Relaxed structures: Cu10Sn3 with Co on 6 of 20 Cu sites and Al on 3 of 6 Sn sites

The cell and atoms relaxed within their starting symmetry. The learned potential PET-MAD chose the sites of any additives.

The crystal (Al3Co6Cu14Sn3), relaxed in r2SCAN:
{"group": "P3", "cell": {"a": 7.046, "c": 7.811}, "sites": [["Al", "3d", 0.3275, 0.306, 0.7296], ["Co", "3d", 0.0236, 0.3559, 0.5627], ["Co", "3d", 0.3513, 0.3206, 0.4206], ["Cu", "1a", 0, 0, 0.5576], ["Cu", "1a", 0, 0, 0.9093], ["Cu", "1b", "1/3", "2/3", 0.0488], ["Cu", "1b", "1/3", "2/3", 0.4074], ["Cu", "1b", "1/3", "2/3", 0.7268], ["Cu", "1c", "2/3", "1/3", 0.2378], ["Cu", "1c", "2/3", "1/3", 0.5754], ["Cu", "1c", "2/3", "1/3", 0.8997], ["Cu", "3d", 0.0244, 0.3569, 0.8879], ["Cu", "3d", 0.3483, 0.3194, 0.0542], ["Sn", "3d", 0.0282, 0.3135, 0.2293]]}
